Relaxed structures from a DFT study of HCOO adsorbed on Rh(111) precovered with 3.0 CH2CHCH2 per nm²

They can include metastable forms and reference structures, such as a clean host or a free molecule. Learned potentials proposed many of the starting structures, and made any amorphous part.

A slab (C10H16O2Rh64), relaxed in rev-vdW-DF2 with the first 32 atoms held:
92
Lattice="10.7803 0 0 -5.3901 9.336 0 0 0 22.5" pbc="T T F"
Rh 0 1.556 6
Rh 2.695 1.556 6
Rh 5.39 1.556 6
Rh 8.085 1.556 6
Rh -1.347 3.89 6
Rh 1.347 3.89 6
Rh 4.043 3.89 6
Rh 6.738 3.89 6
Rh -2.695 6.224 6
Rh 0 6.224 6
Rh 2.695 6.224 6
Rh 5.39 6.224 6
Rh -4.043 8.558 6
Rh -1.348 8.558 6
Rh 1.348 8.558 6
Rh 4.043 8.558 6
Rh 1.347 0.778 8.2
Rh 4.043 0.778 8.2
Rh 6.738 0.778 8.2
Rh 9.433 0.778 8.2
Rh 0 3.112 8.2
Rh 2.695 3.112 8.2
Rh 5.39 3.112 8.2
Rh 8.085 3.112 8.2
Rh -1.347 5.446 8.2
Rh 1.347 5.446 8.2
Rh 4.043 5.446 8.2
Rh 6.738 5.446 8.2
Rh -2.695 7.78 8.2
Rh 0 7.78 8.2
Rh 2.695 7.78 8.2
Rh 5.39 7.78 8.2
Rh 2.693 0.011 10.399
Rh 8.084 0.006 10.395
Rh 1.334 2.33 10.378
Rh 4.031 2.333 10.36
Rh 6.738 2.337 10.38
Rh 9.414 2.333 10.356
Rh -0.003 4.663 10.377
Rh 2.687 4.677 10.391
Rh 5.396 4.666 10.368
Rh 8.073 4.676 10.393
Rh -4.037 7.005 10.354
Rh -1.354 7.008 10.38
Rh 1.354 7.007 10.357
Rh 4.04 7.007 10.38
Rh -0.005 9.325 10.376
Rh 5.374 9.322 10.383
Rh -0.039 1.557 12.499
Rh 5.366 1.553 12.488
Rh -1.344 3.899 12.498
Rh 4.047 3.9 12.49
Rh 0.011 6.218 12.501
Rh 5.407 6.218 12.495
Rh -4.062 8.577 12.501
Rh 1.331 8.572 12.5
Rh 2.679 1.584 12.589
Rh 8.065 1.574 12.628
Rh 1.328 3.902 12.591
Rh -2.684 6.243 12.617
Rh 2.705 6.229 12.602
Rh 6.714 3.897 12.725
Rh 4.054 8.544 12.732
Rh -1.338 8.562 12.703
O 2.586 1.808 14.709
C 7.776 1.921 14.692
C 7.448 3.343 14.739
O 1.349 3.722 14.705
C 2.895 6.514 14.682
C -2.428 6.628 14.683
C 3.23 7.931 14.737
C -2.178 8.065 14.704
C 6.118 3.849 14.788
C 4.558 8.437 14.812
C -0.885 8.649 14.797
H -3.034 8.727 14.892
H 6.956 1.265 15.023
H 5.297 3.145 14.974
H 8.268 4.023 14.993
H 3.69 5.834 15.021
H -1.575 6.021 15.023
H 5.368 7.725 15.01
H 2.41 8.62 14.965
H 4.581 0.348 15.14
H 1.918 6.242 15.101
H -0.039 8.002 15.056
H 10.125 0.101 15.214
H 8.732 1.672 15.169
H 5.943 4.854 15.178
H -3.369 6.328 15.162
C 1.96 2.763 15.258
H 1.948 2.759 16.368

A slab (C10H16O2Rh64), relaxed in rev-vdW-DF2 with the first 32 atoms held:
92
Lattice="10.7803 0 0 -5.3901 9.336 0 0 0 22.5" pbc="T T F"
Rh 0 1.556 6
Rh 2.695 1.556 6
Rh 5.39 1.556 6
Rh 8.085 1.556 6
Rh -1.347 3.89 6
Rh 1.347 3.89 6
Rh 4.043 3.89 6
Rh 6.738 3.89 6
Rh -2.695 6.224 6
Rh 0 6.224 6
Rh 2.695 6.224 6
Rh 5.39 6.224 6
Rh -4.043 8.558 6
Rh -1.348 8.558 6
Rh 1.348 8.558 6
Rh 4.043 8.558 6
Rh 1.347 0.778 8.2
Rh 4.043 0.778 8.2
Rh 6.738 0.778 8.2
Rh 9.433 0.778 8.2
Rh 0 3.112 8.2
Rh 2.695 3.112 8.2
Rh 5.39 3.112 8.2
Rh 8.085 3.112 8.2
Rh -1.347 5.446 8.2
Rh 1.347 5.446 8.2
Rh 4.043 5.446 8.2
Rh 6.738 5.446 8.2
Rh -2.695 7.78 8.2
Rh 0 7.78 8.2
Rh 2.695 7.78 8.2
Rh 5.39 7.78 8.2
Rh 6.743 2.321 10.342
Rh 2.705 -0.001 10.373
Rh 10.767 0.006 10.385
Rh -1.343 2.339 10.394
Rh 1.334 2.328 10.374
Rh 4.031 2.35 10.375
Rh -0.007 4.678 10.37
Rh 2.693 4.679 10.386
Rh 5.369 4.669 10.358
Rh 8.081 4.671 10.367
Rh -1.356 7.011 10.391
Rh 1.351 7.006 10.383
Rh 4.028 7.016 10.384
Rh 6.729 6.997 10.372
Rh -0.002 9.324 10.383
Rh 2.691 9.325 10.383
Rh 2.688 1.568 12.498
Rh 5.389 1.581 12.492
Rh 8.054 1.577 12.499
Rh 1.326 3.891 12.498
Rh 6.719 3.87 12.481
Rh 0.005 6.215 12.495
Rh 5.391 6.223 12.494
Rh -4.04 8.549 12.496
Rh -1.366 3.908 12.592
Rh -2.725 6.221 12.575
Rh 2.676 6.215 12.634
Rh 1.337 8.591 12.634
Rh 4.059 8.558 12.624
Rh 0.008 1.558 12.692
Rh 4.049 3.879 12.706
Rh -1.363 8.574 12.697
C 9.993 1.02 14.704
O -1.516 4.098 14.714
C 3.999 4.893 14.706
C 2.801 5.724 14.689
O -2.813 5.969 14.694
C -0.461 8.165 14.707
C 0.865 8.766 14.688
C 4.44 8.907 14.679
C 0.465 1.688 14.785
C 3.991 3.474 14.806
C -1.681 8.89 14.791
H 9.094 1.62 14.9
H 4.953 5.41 14.887
H -0.499 7.085 14.9
H 6.283 0.491 14.979
H 3.759 0.618 15.048
H 1.353 1.099 15.038
H 1.881 5.2 14.992
H 5.337 8.34 14.974
H 0.474 2.727 15.123
H 3.055 2.979 15.086
H 4.9 2.966 15.141
H -2.575 8.362 15.133
H 2.92 6.681 15.205
H 1.626 8.175 15.207
H 3.543 8.556 15.197
C -2.203 5.011 15.255
H -2.278 4.972 16.361

A slab (C10H16O2Rh64), relaxed in rev-vdW-DF2 with the first 32 atoms held:
92
Lattice="10.7803 0 0 -5.3901 9.336 0 0 0 22.5" pbc="T T F"
Rh 0 1.556 6
Rh 2.695 1.556 6
Rh 5.39 1.556 6
Rh 8.085 1.556 6
Rh -1.347 3.89 6
Rh 1.347 3.89 6
Rh 4.043 3.89 6
Rh 6.738 3.89 6
Rh -2.695 6.224 6
Rh 0 6.224 6
Rh 2.695 6.224 6
Rh 5.39 6.224 6
Rh -4.043 8.558 6
Rh -1.348 8.558 6
Rh 1.348 8.558 6
Rh 4.043 8.558 6
Rh 1.347 0.778 8.2
Rh 4.043 0.778 8.2
Rh 6.738 0.778 8.2
Rh 9.433 0.778 8.2
Rh 0 3.112 8.2
Rh 2.695 3.112 8.2
Rh 5.39 3.112 8.2
Rh 8.085 3.112 8.2
Rh -1.347 5.446 8.2
Rh 1.347 5.446 8.2
Rh 4.043 5.446 8.2
Rh 6.738 5.446 8.2
Rh -2.695 7.78 8.2
Rh 0 7.78 8.2
Rh 2.695 7.78 8.2
Rh 5.39 7.78 8.2
Rh 6.743 2.321 10.342
Rh 2.705 -0.001 10.373
Rh 10.768 0.006 10.385
Rh -1.342 2.339 10.394
Rh 1.334 2.328 10.374
Rh 4.031 2.35 10.375
Rh -0.007 4.678 10.37
Rh 2.693 4.679 10.386
Rh 5.369 4.669 10.358
Rh 8.081 4.671 10.366
Rh -1.356 7.011 10.391
Rh 1.351 7.006 10.383
Rh 4.029 7.016 10.384
Rh 6.729 6.998 10.372
Rh -0.002 9.324 10.384
Rh 2.691 9.325 10.383
Rh 2.688 1.568 12.499
Rh 5.389 1.582 12.492
Rh 8.054 1.577 12.5
Rh 1.326 3.891 12.498
Rh 6.719 3.869 12.481
Rh 0.005 6.215 12.495
Rh 5.391 6.223 12.494
Rh -4.04 8.549 12.496
Rh -1.365 3.909 12.592
Rh -2.725 6.221 12.576
Rh 2.676 6.216 12.635
Rh 1.337 8.591 12.634
Rh 4.059 8.558 12.624
Rh 0.009 1.559 12.691
Rh 4.049 3.88 12.706
Rh -1.363 8.574 12.697
C 9.995 1.022 14.704
O -1.518 4.097 14.713
C 4.001 4.898 14.705
C 2.802 5.728 14.69
O -2.817 5.967 14.694
C -0.46 8.163 14.707
C 0.866 8.766 14.688
C 4.441 8.909 14.68
C 0.467 1.688 14.785
C 3.994 3.48 14.807
C -1.68 8.888 14.791
H 9.096 1.623 14.9
H 4.956 5.416 14.881
H -0.496 7.083 14.898
H 6.281 0.491 14.98
H 3.76 0.615 15.05
H 1.355 1.099 15.037
H 1.883 5.203 14.995
H 5.338 8.343 14.974
H 0.476 2.727 15.123
H 3.059 2.984 15.089
H 4.904 2.973 15.142
H -2.573 8.359 15.133
H 2.919 6.686 15.205
H 1.628 8.177 15.207
H 3.544 8.557 15.197
C -2.206 5.01 15.254
H -2.281 4.969 16.361

A slab (C9H15Rh64), relaxed in rev-vdW-DF2 with the first 32 atoms held:
88
Lattice="10.7803 0 0 -5.3901 9.336 0 0 0 22.5" pbc="T T F"
Rh 0 1.556 6
Rh 2.695 1.556 6
Rh 5.39 1.556 6
Rh 8.085 1.556 6
Rh -1.347 3.89 6
Rh 1.347 3.89 6
Rh 4.043 3.89 6
Rh 6.738 3.89 6
Rh -2.695 6.224 6
Rh 0 6.224 6
Rh 2.695 6.224 6
Rh 5.39 6.224 6
Rh -4.043 8.558 6
Rh -1.348 8.558 6
Rh 1.348 8.558 6
Rh 4.043 8.558 6
Rh 1.347 0.778 8.2
Rh 4.043 0.778 8.2
Rh 6.738 0.778 8.2
Rh 9.433 0.778 8.2
Rh 0 3.112 8.2
Rh 2.695 3.112 8.2
Rh 5.39 3.112 8.2
Rh 8.085 3.112 8.2
Rh -1.347 5.446 8.2
Rh 1.347 5.446 8.2
Rh 4.043 5.446 8.2
Rh 6.738 5.446 8.2
Rh -2.695 7.78 8.2
Rh 0 7.78 8.2
Rh 2.695 7.78 8.2
Rh 5.39 7.78 8.2
Rh 4.043 2.338 10.346
Rh 8.086 0.009 10.398
Rh 1.334 2.33 10.356
Rh 6.743 2.339 10.385
Rh 9.412 2.334 10.365
Rh -0.018 4.673 10.357
Rh 2.699 4.685 10.373
Rh 5.402 4.669 10.376
Rh 8.072 4.677 10.4
Rh -4.041 7.002 10.361
Rh -1.356 7.012 10.386
Rh 1.354 7.01 10.362
Rh 4.04 7.007 10.386
Rh -2.696 9.33 10.372
Rh -0.002 9.324 10.38
Rh 5.372 9.321 10.392
Rh -0.005 1.576 12.52
Rh 2.676 1.589 12.511
Rh 5.348 1.561 12.494
Rh -1.324 3.904 12.509
Rh 1.338 3.892 12.517
Rh 4.017 3.887 12.508
Rh 0.017 6.206 12.51
Rh 5.402 6.216 12.5
Rh -4.056 8.59 12.507
Rh 1.329 8.573 12.503
Rh 8.067 1.576 12.631
Rh -2.683 6.25 12.624
Rh 2.694 6.215 12.622
Rh 6.71 3.897 12.726
Rh 4.053 8.545 12.728
Rh -1.345 8.582 12.72
C 7.785 1.924 14.696
C 7.471 3.348 14.739
C 2.876 6.518 14.698
C -2.452 6.668 14.688
C 3.221 7.935 14.738
C -2.206 8.107 14.71
C 6.147 3.867 14.797
C 4.554 8.43 14.808
C -0.912 8.692 14.813
H -3.07 8.76 14.896
H 6.96 1.277 15.029
H 5.321 3.174 14.992
H 8.3 4.022 14.977
H -1.6 6.067 15.041
H 5.356 7.708 15.007
H 2.408 8.632 14.964
H 3.665 5.839 15.051
H 1.896 6.27 15.127
H -0.068 8.048 15.082
H 10.131 0.093 15.209
H 4.56 0.391 15.157
H 8.741 1.666 15.169
H 5.984 4.875 15.183
H -3.395 6.369 15.163
